Relaxed structures from a DFT study of these cases:
- the reaction Mo(PhEt)2 → Mo(PhEt)* + PhEt (Mo(PhEt)2 = bis(ethylbenzene)molybdenum) on amorphous Al2O3 with 7.2 OH per nm²
- the reaction O-H* + Mo(PhEt)2 → O-Mo(PhEt)(PhEt·H)* (Mo(PhEt)2 = bis(ethylbenzene)molybdenum) on amorphous Al2O3 with 7.2 OH per nm²
- bis(ethylbenzene)molybdenum adsorbed on amorphous Al2O3 with 7.2 OH per nm²

They can include metastable forms and reference structures, such as a clean host or a free molecule. Learned potentials proposed many of the starting structures, and made any amorphous part.

A slab (Al72C16H48MoO122), relaxed in r2SCAN+rVV10 with the first 104 atoms held:
259
Lattice="14.9465 0 0 -0.4733 14.8365 0 0 0 35" pbc="T T F"
H 10.179 3.767 6
H 2.469 11.185 6
H 1.038 0.044 6.198
H 8.275 7.462 6.198
H 3.041 3.541 6.731
H 10.277 10.959 6.731
O 0.355 0.411 6.761
O 10.582 3.503 6.828
O 7.592 7.829 6.761
O 2.872 10.921 6.828
H 12.92 3.476 7.071
H 5.21 10.894 7.071
O 3.419 3.941 7.52
O 10.655 11.36 7.52
H 5.532 0.909 7.611
H 12.769 8.327 7.611
O 12.959 4.206 7.703
H 6.51 6.627 7.696
O 5.249 11.624 7.703
H 13.746 14.045 7.696
O 0.908 3.279 7.923
O 9.609 5.759 7.856
O 8.144 10.697 7.923
O 1.899 13.177 7.856
O 2.869 1.349 8.008
O 5.553 1.782 8.013
O 10.106 8.767 8.008
O 12.79 9.2 8.013
O 9.796 0.95 8.106
Al 0.861 1.464 8.097
Al 9.611 2.621 8.104
O 7.967 3.343 8.13
Al 11.228 4.802 8.081
O 2.086 8.368 8.106
Al 8.097 8.882 8.097
Al 1.901 10.039 8.104
O 0.257 10.761 8.13
Al 3.518 12.22 8.081
O 6.422 5.827 8.281
O 13.659 13.245 8.281
Al 8.092 5.105 8.485
Al 0.382 12.523 8.485
Al 4.02 2.601 8.626
O 11.853 6.381 8.639
Al 11.257 10.019 8.626
O 4.143 13.8 8.639
O 14.058 1.818 8.656
O 6.348 9.236 8.656
Al 2.06 4.405 8.78
Al 10.14 7.227 8.85
Al 9.296 11.824 8.78
Al 2.43 14.646 8.85
Al 14.329 3.702 8.858
Al 6.62 11.12 8.858
O 3.364 5.818 9.201
O 10.6 13.236 9.201
Al 6.812 2.434 9.336
O 10.482 3.667 9.326
Al 14.048 9.853 9.336
O 2.772 11.086 9.326
Al 10.332 0.011 9.432
O 1.192 0.202 9.424
Al 2.622 7.429 9.432
O 8.428 7.62 9.424
O 5.396 3.583 9.509
O 0.506 5.039 9.528
Al 5.085 5.312 9.5
O 12.633 11.001 9.509
O 7.743 12.458 9.528
Al 12.322 12.73 9.5
O 2.82 3.28 9.972
O 10.057 10.698 9.972
Al 12.64 7.015 10.114
Al 4.93 14.433 10.114
O 6.635 0.832 10.174
Al 13.199 1.684 10.16
O 8.344 5.219 10.245
O 13.872 8.251 10.174
Al 5.489 9.102 10.16
O 0.634 12.638 10.245
O 11.574 0.961 10.329
O 3.864 8.38 10.329
O 13.266 3.426 10.36
O 5.556 10.844 10.36
O 3.74 0.205 10.503
O 10.977 7.623 10.503
O 8.234 2.634 10.619
O 0.524 10.052 10.619
Al 7.493 6.852 10.739
O 1.411 7.275 10.674
Al -0.216 14.27 10.739
O 8.648 14.694 10.674
Al 9.451 3.925 10.782
Al 1.741 11.344 10.782
O 5.783 6.028 10.955
O 13.02 13.446 10.955
O 13.334 5.786 11.122
O 5.624 13.205 11.122
Al 0.322 5.853 11.183
Al 7.559 13.271 11.183
O 14.385 0.993 11.252
O 6.675 8.411 11.252
Al 7.978 1.094 11.604
Al 0.268 8.512 11.604
Al 2.658 3.553 11.642
Al 9.896 10.973 11.642
Al 12.513 4.328 11.703
Al 4.802 11.744 11.699
O 10.709 4.462 11.952
O 2.997 11.882 11.953
Al 2.939 0.412 12.086
Al 11.051 0.92 12.086
Al 10.173 7.83 12.086
Al 3.339 8.34 12.085
O 1.12 4.374 12.191
O 8.617 6.933 12.209
O 8.359 11.795 12.191
O 0.908 14.353 12.216
O 3.997 4.342 12.502
O 11.235 11.76 12.504
O 9.551 1.698 12.572
O 2.816 2.099 12.575
O 0.153 6.918 12.62
O 1.84 9.122 12.572
O 10.048 9.518 12.573
O 7.382 14.34 12.621
O 12.364 2.046 12.666
Al 5.184 5.752 12.691
O 4.651 9.47 12.659
Al 12.42 13.169 12.687
O 6.634 1.697 12.766
O 13.88 9.113 12.76
Al 13.955 1.242 12.898
Al 6.242 8.66 12.897
O 3.726 6.926 13.071
O 10.963 14.339 13.07
O 11.38 7.188 13.168
O 3.665 14.611 13.183
O 6.64 4.769 13.327
O 13.881 12.19 13.326
O 12.705 4.532 13.514
O 6.232 7.07 13.534
O 4.992 11.952 13.51
O 13.467 14.488 13.533
Al 7.822 6.293 13.713
Al 0.106 13.708 13.714
Al 5.423 0.789 13.78
Al 6.648 3.11 13.832
Al 10.837 4.873 13.807
Al 12.659 8.204 13.766
Al 13.882 10.527 13.821
Al 3.132 12.284 13.807
Al 0.679 3.847 13.871
Al 7.92 11.259 13.872
O 14.492 2.506 13.969
Al 3.671 3.436 14.046
O 6.773 9.931 13.962
Al 10.902 10.847 14.048
Al 9.486 2.057 14.315
O 9.107 5.159 14.327
Al 0.347 6.877 14.324
Al 1.771 9.477 14.316
O 1.405 12.585 14.335
Al 7.582 14.3 14.325
O 5.06 2.454 14.499
Al 12.556 2.798 14.463
O 10.798 3.181 14.536
O 12.296 9.868 14.468
Al 4.851 10.217 14.46
O 3.09 10.594 14.539
H 8.693 4.258 14.649
H 0.987 11.686 14.665
O 8.074 2.918 14.802
O 2.053 3.128 14.782
O 0.11 5.205 14.812
O 0.36 10.345 14.803
O 9.287 10.537 14.787
O 7.348 12.624 14.802
O 1.313 0.037 14.95
O 9.504 0.332 14.885
O 3.962 5.084 14.911
Al 3.511 6.986 14.947
O 13.629 7.22 14.898
O 8.566 7.461 14.925
O 1.792 7.756 14.886
O 11.187 12.497 14.919
Al 10.745 14.395 14.944
O 5.919 14.639 14.917
Al 13.164 5.446 15.102
Al 5.462 12.859 15.088
O 12.31 1.101 15.178
O 4.614 8.526 15.18
O 11.385 5.765 15.331
O 3.687 13.174 15.338
Al 1.523 1.649 15.645
Al 8.765 9.057 15.662
O 13.109 3.798 15.946
H 4.033 5.023 15.88
Al 9.876 6.543 15.881
O 5.407 11.22 15.94
H 11.224 12.418 15.89
Al 2.174 13.956 15.852
H 5.094 8.362 16.001
H 12.644 0.985 16.076
O 3.047 0.903 16.33
H 6.206 10.822 16.347
H 13.913 3.416 16.354
O 10.248 8.307 16.385
O 3.605 6.655 16.695
O 10.838 14.097 16.707
O 0.343 2.196 16.795
H 14.006 8.953 16.776
O 7.518 9.581 16.759
H 13.232 11.31 16.922
H 3.685 1.224 16.967
H 10.855 8.604 17.076
O 9.214 5.844 17.302
H 3.235 7.274 17.323
O 1.536 13.242 17.283
H 10.277 14.608 17.291
H 9.299 4.907 17.469
H 12.475 6.256 17.542
C 13.234 9.215 17.489
H 1.358 10.468 17.512
H 0.197 1.684 17.592
H 7.485 9.19 17.634
C 12.779 10.557 17.561
H 1.981 12.447 17.578
H 14.15 6.79 17.737
H 3.81 10.159 17.759
H 1.664 8.836 18.054
C 13.166 6.779 18.22
C 12.705 8.21 18.353
C 1.735 9.886 18.361
C 11.784 10.923 18.502
H 11.451 11.954 18.563
C 3.191 10.252 18.654
H 3.272 11.285 19.004
H 0.507 12.217 19.142
H 13.669 5.001 19.335
C 11.699 8.589 19.291
H 3.604 9.615 19.439
C 11.247 9.935 19.368
C 13.24 5.987 19.519
C 0.827 10.104 19.541
Mo 13.518 9.925 19.593
C 0.289 11.392 19.813
H 12.251 5.837 19.954
H 11.274 7.847 19.954
H 10.492 10.206 20.096
H 0.896 8.044 20.217
H 13.858 6.508 20.252
C 0.495 9.033 20.417
C 14.359 11.591 20.909
H 13.932 12.572 21.08
C 14.569 9.232 21.514
C 14.019 10.511 21.758
H 14.312 8.399 22.159
H 13.341 10.663 22.589

A slab (Al72C16H48MoO122), relaxed in r2SCAN+rVV10 with the first 104 atoms held:
259
Lattice="14.9465 0 0 -0.4733 14.8365 0 0 0 35" pbc="T T F"
H 10.179 3.767 6
H 2.469 11.185 6
H 1.038 0.044 6.198
H 8.275 7.462 6.198
H 3.041 3.541 6.731
H 10.277 10.959 6.731
O 0.355 0.411 6.761
O 10.582 3.503 6.828
O 7.592 7.829 6.761
O 2.872 10.921 6.828
H 12.92 3.476 7.071
H 5.21 10.894 7.071
O 3.419 3.941 7.52
O 10.655 11.36 7.52
H 5.532 0.909 7.611
H 12.769 8.327 7.611
O 12.959 4.206 7.703
H 6.51 6.627 7.696
O 5.249 11.624 7.703
H 13.746 14.045 7.696
O 0.908 3.279 7.923
O 9.609 5.759 7.856
O 8.144 10.697 7.923
O 1.899 13.177 7.856
O 2.869 1.349 8.008
O 5.553 1.782 8.013
O 10.106 8.767 8.008
O 12.79 9.2 8.013
O 9.796 0.95 8.106
Al 0.861 1.464 8.097
Al 9.611 2.621 8.104
O 7.967 3.343 8.13
Al 11.228 4.802 8.081
O 2.086 8.368 8.106
Al 8.097 8.882 8.097
Al 1.901 10.039 8.104
O 0.257 10.761 8.13
Al 3.518 12.22 8.081
O 6.422 5.827 8.281
O 13.659 13.245 8.281
Al 8.092 5.105 8.485
Al 0.382 12.523 8.485
Al 4.02 2.601 8.626
O 11.853 6.381 8.639
Al 11.257 10.019 8.626
O 4.143 13.8 8.639
O 14.058 1.818 8.656
O 6.348 9.236 8.656
Al 2.06 4.405 8.78
Al 10.14 7.227 8.85
Al 9.296 11.824 8.78
Al 2.43 14.646 8.85
Al 14.329 3.702 8.858
Al 6.62 11.12 8.858
O 3.364 5.818 9.201
O 10.6 13.236 9.201
Al 6.812 2.434 9.336
O 10.482 3.667 9.326
Al 14.048 9.853 9.336
O 2.772 11.086 9.326
Al 10.332 0.011 9.432
O 1.192 0.202 9.424
Al 2.622 7.429 9.432
O 8.428 7.62 9.424
O 5.396 3.583 9.509
O 0.506 5.039 9.528
Al 5.085 5.312 9.5
O 12.633 11.001 9.509
O 7.743 12.458 9.528
Al 12.322 12.73 9.5
O 2.82 3.28 9.972
O 10.057 10.698 9.972
Al 12.64 7.015 10.114
Al 4.93 14.433 10.114
O 6.635 0.832 10.174
Al 13.199 1.684 10.16
O 8.344 5.219 10.245
O 13.872 8.251 10.174
Al 5.489 9.102 10.16
O 0.634 12.638 10.245
O 11.574 0.961 10.329
O 3.864 8.38 10.329
O 13.266 3.426 10.36
O 5.556 10.844 10.36
O 3.74 0.205 10.503
O 10.977 7.623 10.503
O 8.234 2.634 10.619
O 0.524 10.052 10.619
Al 7.493 6.852 10.739
O 1.411 7.275 10.674
Al -0.216 14.27 10.739
O 8.648 14.694 10.674
Al 9.451 3.925 10.782
Al 1.741 11.344 10.782
O 5.783 6.028 10.955
O 13.02 13.446 10.955
O 13.334 5.786 11.122
O 5.624 13.205 11.122
Al 0.322 5.853 11.183
Al 7.559 13.271 11.183
O 14.385 0.993 11.252
O 6.675 8.411 11.252
Al 7.978 1.094 11.604
Al 0.268 8.512 11.604
Al 2.656 3.552 11.642
Al 9.9 10.966 11.646
Al 12.511 4.334 11.699
Al 4.8 11.747 11.7
O 10.708 4.461 11.953
O 2.995 11.884 11.953
Al 2.941 0.413 12.086
Al 11.053 0.917 12.085
Al 10.174 7.827 12.087
Al 3.34 8.341 12.085
O 1.12 4.378 12.191
O 8.621 6.926 12.205
O 8.363 11.796 12.187
O 0.904 14.357 12.219
O 4.001 4.342 12.495
O 11.232 11.763 12.52
O 9.556 1.701 12.568
O 2.806 2.097 12.568
O 0.145 6.922 12.622
O 1.837 9.119 12.57
O 10.046 9.512 12.574
O 7.379 14.339 12.615
O 12.37 2.026 12.681
Al 5.185 5.752 12.69
O 4.657 9.465 12.662
Al 12.425 13.174 12.694
O 6.646 1.694 12.773
O 13.859 9.113 12.759
Al 13.975 1.243 12.896
Al 6.244 8.655 12.898
O 3.727 6.925 13.066
O 10.965 14.337 13.072
O 11.377 7.188 13.18
O 3.676 14.621 13.171
O 6.653 4.767 13.313
O 13.875 12.196 13.333
O 12.702 4.531 13.51
O 6.235 7.064 13.531
O 4.995 11.944 13.507
O 13.472 14.498 13.557
Al 7.823 6.284 13.703
Al 0.121 13.718 13.727
Al 5.422 0.793 13.785
Al 6.657 3.112 13.829
Al 10.841 4.874 13.81
Al 12.654 8.208 13.785
Al 13.883 10.527 13.815
Al 3.124 12.275 13.813
Al 0.686 3.845 13.874
Al 7.918 11.26 13.862
O 14.489 2.511 13.967
Al 3.688 3.453 14.046
O 6.795 9.914 13.968
Al 10.909 10.875 14.071
Al 9.49 2.057 14.311
O 9.114 5.164 14.341
Al 0.343 6.88 14.328
Al 1.77 9.473 14.317
O 1.397 12.578 14.344
Al 7.564 14.298 14.316
O 5.071 2.463 14.494
Al 12.558 2.789 14.454
O 10.801 3.183 14.537
O 12.297 9.884 14.503
Al 4.844 10.211 14.462
O 3.088 10.587 14.526
H 8.696 4.253 14.659
H 0.982 11.675 14.669
O 8.085 2.931 14.8
O 2.073 3.141 14.772
O 0.105 5.204 14.806
O 0.356 10.338 14.79
O 9.292 10.553 14.788
O 7.344 12.622 14.792
O 9.488 0.325 14.864
O 4.004 5.093 14.9
Al 3.514 6.987 14.943
O 13.625 7.22 14.917
O 8.574 7.462 14.902
O 1.794 7.751 14.879
O 11.204 12.544 14.949
Al 10.727 14.399 14.932
O 5.914 14.637 14.92
O 1.347 0.042 14.959
Al 13.166 5.437 15.095
Al 5.453 12.853 15.089
O 12.261 1.099 15.223
O 4.617 8.519 15.177
O 11.391 5.759 15.344
O 3.688 13.174 15.323
Al 8.735 9.058 15.628
Al 1.59 1.654 15.651
O 13.117 3.782 15.942
H 4.077 5.039 15.87
Al 9.862 6.523 15.862
O 5.404 11.213 15.932
H 11.42 12.399 15.902
Al 2.195 13.942 15.896
H 5.055 8.378 16.027
H 12.228 1.169 16.188
H 13.654 12.071 16.232
O 3.116 0.906 16.312
H 13.935 3.41 16.333
H 6.19 10.797 16.346
H 13.476 14.562 16.304
O 10.236 8.312 16.373
O 3.596 6.643 16.686
O 7.482 9.554 16.728
O 0.438 2.243 16.804
O 10.623 14.282 16.764
H 3.701 1.202 17.009
H 10.817 8.609 17.073
H 9.694 14.212 17.056
H 7.958 12.109 17.229
C 13.492 12.589 17.17
C 13.509 14.005 17.236
O 9.178 5.861 17.287
H 3.169 7.219 17.319
O 1.708 13.199 17.349
H 0.221 1.662 17.537
H 9.292 4.938 17.507
H 10.045 10.775 17.528
H 7.551 9.332 17.658
H 0.822 13.264 17.706
C 8.698 12.43 17.951
C 9.9 11.65 18.153
H 13.469 10.769 18.379
C 13.424 11.851 18.399
Mo 11.692 13.2 18.352
H 13.699 0.947 18.5
C 13.328 14.704 18.464
H 7.71 14.221 18.598
C 8.578 13.572 18.672
H 9.976 1.196 19.527
C 10.512 11.646 19.452
C 13.479 12.557 19.631
C 9.656 13.903 19.598
C 13.316 13.962 19.694
H 11.023 10.783 19.865
C 10.37 12.833 20.195
C 10.09 0.409 20.281
H 13.399 11.996 20.559
H 0.847 0.732 20.691
H 7.985 0.355 20.839
H 11.047 0.591 20.775
H 13.287 0.795 20.913
C 13.359 14.688 21.005
H 10.835 12.933 21.171
C 8.958 0.517 21.306
C 0.327 0.129 21.439
H 0.409 14.033 21.553
H 8.944 1.501 21.778
H 12.852 14.097 21.774
H 8.602 14.601 22.089
H 0.355 0.665 22.389

A slab (Al72C16H48MoO122), relaxed in r2SCAN+rVV10 with the first 104 atoms held:
259
Lattice="14.9465 0 0 -0.4733 14.8365 0 0 0 35" pbc="T T F"
H 10.179 3.767 6
H 2.469 11.185 6
H 1.038 0.044 6.198
H 8.275 7.462 6.198
H 3.041 3.541 6.731
H 10.277 10.959 6.731
O 0.355 0.411 6.761
O 10.582 3.503 6.828
O 7.592 7.829 6.761
O 2.872 10.921 6.828
H 12.92 3.476 7.071
H 5.21 10.894 7.071
O 3.419 3.941 7.52
O 10.655 11.36 7.52
H 5.532 0.909 7.611
H 12.769 8.327 7.611
O 12.959 4.206 7.703
H 6.51 6.627 7.696
O 5.249 11.624 7.703
H 13.746 14.045 7.696
O 0.908 3.279 7.923
O 9.609 5.759 7.856
O 8.144 10.697 7.923
O 1.899 13.177 7.856
O 2.869 1.349 8.008
O 5.553 1.782 8.013
O 10.106 8.767 8.008
O 12.79 9.2 8.013
O 9.796 0.95 8.106
Al 0.861 1.464 8.097
Al 9.611 2.621 8.104
O 7.967 3.343 8.13
Al 11.228 4.802 8.081
O 2.086 8.368 8.106
Al 8.097 8.882 8.097
Al 1.901 10.039 8.104
O 0.257 10.761 8.13
Al 3.518 12.22 8.081
O 6.422 5.827 8.281
O 13.659 13.245 8.281
Al 8.092 5.105 8.485
Al 0.382 12.523 8.485
Al 4.02 2.601 8.626
O 11.853 6.381 8.639
Al 11.257 10.019 8.626
O 4.143 13.8 8.639
O 14.058 1.818 8.656
O 6.348 9.236 8.656
Al 2.06 4.405 8.78
Al 10.14 7.227 8.85
Al 9.296 11.824 8.78
Al 2.43 14.646 8.85
Al 14.329 3.702 8.858
Al 6.62 11.12 8.858
O 3.364 5.818 9.201
O 10.6 13.236 9.201
Al 6.812 2.434 9.336
O 10.482 3.667 9.326
Al 14.048 9.853 9.336
O 2.772 11.086 9.326
Al 10.332 0.011 9.432
O 1.192 0.202 9.424
Al 2.622 7.429 9.432
O 8.428 7.62 9.424
O 5.396 3.583 9.509
O 0.506 5.039 9.528
Al 5.085 5.312 9.5
O 12.633 11.001 9.509
O 7.743 12.458 9.528
Al 12.322 12.73 9.5
O 2.82 3.28 9.972
O 10.057 10.698 9.972
Al 12.64 7.015 10.114
Al 4.93 14.433 10.114
O 6.635 0.832 10.174
Al 13.199 1.684 10.16
O 8.344 5.219 10.245
O 13.872 8.251 10.174
Al 5.489 9.102 10.16
O 0.634 12.638 10.245
O 11.574 0.961 10.329
O 3.864 8.38 10.329
O 13.266 3.426 10.36
O 5.556 10.844 10.36
O 3.74 0.205 10.503
O 10.977 7.623 10.503
O 8.234 2.634 10.619
O 0.524 10.052 10.619
Al 7.493 6.852 10.739
O 1.411 7.275 10.674
Al -0.216 14.27 10.739
O 8.648 14.694 10.674
Al 9.451 3.925 10.782
Al 1.741 11.344 10.782
O 5.783 6.028 10.955
O 13.02 13.446 10.955
O 13.334 5.786 11.122
O 5.624 13.205 11.122
Al 0.322 5.853 11.183
Al 7.559 13.271 11.183
O 14.385 0.993 11.252
O 6.675 8.411 11.252
Al 7.978 1.094 11.604
Al 0.268 8.512 11.604
Al 2.665 3.554 11.643
Al 9.895 10.972 11.643
Al 12.511 4.328 11.702
Al 4.803 11.746 11.702
O 10.707 4.465 11.952
O 2.996 11.885 11.952
Al 2.94 0.412 12.087
Al 11.049 0.921 12.085
Al 10.173 7.83 12.086
Al 3.343 8.338 12.084
O 1.128 4.374 12.194
O 8.616 6.934 12.213
O 8.359 11.796 12.193
O 0.911 14.35 12.205
O 4.003 4.341 12.508
O 11.234 11.762 12.504
O 9.55 1.7 12.571
O 2.821 2.1 12.577
O 0.149 6.919 12.617
O 1.844 9.12 12.566
O 10.048 9.517 12.573
O 7.381 14.34 12.622
O 12.362 2.048 12.663
Al 5.19 5.753 12.692
O 4.652 9.464 12.665
Al 12.419 13.172 12.686
O 6.633 1.697 12.768
O 13.883 9.111 12.766
Al 13.954 1.245 12.897
Al 6.248 8.663 12.898
O 3.726 6.923 13.071
O 10.962 14.341 13.069
O 11.377 7.187 13.173
O 3.668 14.603 13.178
O 6.64 4.772 13.335
O 13.883 12.192 13.32
O 12.702 4.536 13.514
O 6.236 7.074 13.538
O 4.991 11.958 13.513
O 13.467 14.489 13.53
Al 7.827 6.302 13.724
Al 0.11 13.717 13.702
Al 5.422 0.785 13.78
Al 6.647 3.11 13.836
Al 10.837 4.879 13.81
Al 12.656 8.205 13.773
Al 13.88 10.531 13.816
Al 3.134 12.301 13.805
Al 0.688 3.839 13.874
Al 7.918 11.262 13.875
O 14.487 2.512 13.963
O 6.77 9.936 13.962
Al 3.672 3.435 14.052
Al 10.907 10.858 14.051
Al 9.485 2.059 14.315
O 9.109 5.166 14.335
Al 0.341 6.875 14.318
Al 1.78 9.482 14.305
O 1.401 12.594 14.344
Al 7.576 14.298 14.327
O 5.058 2.449 14.503
Al 12.555 2.801 14.459
O 10.797 3.184 14.535
O 12.297 9.872 14.469
Al 4.846 10.216 14.462
O 3.088 10.607 14.531
H 0.979 11.671 14.639
H 8.694 4.264 14.655
O 8.075 2.921 14.803
O 2.059 3.116 14.795
O 0.114 5.202 14.805
O 0.373 10.367 14.785
O 9.293 10.548 14.786
O 7.344 12.624 14.809
O 1.332 0.058 14.904
O 9.5 0.333 14.884
O 3.951 5.086 14.921
Al 3.498 6.985 14.94
O 13.628 7.218 14.9
O 8.584 7.474 14.936
O 1.779 7.762 14.881
O 11.205 12.507 14.921
Al 10.744 14.4 14.942
O 5.914 14.637 14.919
Al 13.168 5.441 15.099
Al 5.452 12.858 15.1
O 12.31 1.104 15.173
O 4.588 8.522 15.183
O 11.393 5.764 15.341
O 3.674 13.179 15.347
Al 1.531 1.636 15.661
Al 8.791 9.069 15.674
O 13.113 3.796 15.945
H 3.979 5.032 15.893
Al 9.893 6.554 15.891
O 5.4 11.214 15.946
H 11.262 12.42 15.889
Al 2.132 13.917 15.853
H 12.624 0.996 16.079
H 4.894 8.418 16.093
H 13.917 3.407 16.348
H 6.206 10.826 16.348
O 3.003 0.844 16.407
O 10.289 8.323 16.384
O 3.558 6.684 16.702
O 10.834 14.118 16.709
O 0.334 2.19 16.793
H 14.442 9.12 16.788
O 7.573 9.619 16.787
H 13.742 11.491 16.763
H 3.627 1.143 17.067
H 10.879 8.631 17.085
H 0.253 7.142 17.155
O 9.213 5.875 17.312
H 2.955 7.154 17.277
H 1.055 12.351 17.262
O 1.398 13.245 17.258
H 10.245 14.613 17.278
C 13.63 9.429 17.431
C 13.223 10.787 17.407
H 9.327 4.948 17.513
H 12.718 6.531 17.507
H 0.17 1.664 17.578
H 7.446 9.13 17.601
H 0.008 5.608 17.987
C -0.144 6.687 18.064
H 2.105 10.556 18.076
C 12.164 11.239 18.235
H 11.868 12.283 18.221
C 13.332 7.022 18.278
C 12.984 8.489 18.281
H 2.102 8.911 18.694
H 0.454 7.058 18.898
H 4.358 9.968 18.928
C 2.188 9.961 18.991
C 11.916 8.952 19.108
C 11.512 10.315 19.091
H 12.995 6.587 19.224
H 0.975 12.398 19.37
Mo 13.737 10.234 19.544
C 3.555 10.213 19.627
H 10.707 10.647 19.736
H 11.418 8.25 19.768
C 1.049 10.297 19.916
H 3.661 11.263 19.904
C 0.551 11.623 20
H 3.686 9.611 20.529
H 0.866 8.292 20.726
C 0.484 9.306 20.764
C 14.438 11.941 20.885
H 14.054 12.954 20.918
C 14.376 9.621 21.656
C 13.872 10.942 21.713
H 13.954 8.85 22.289
H 13.06 11.186 22.386
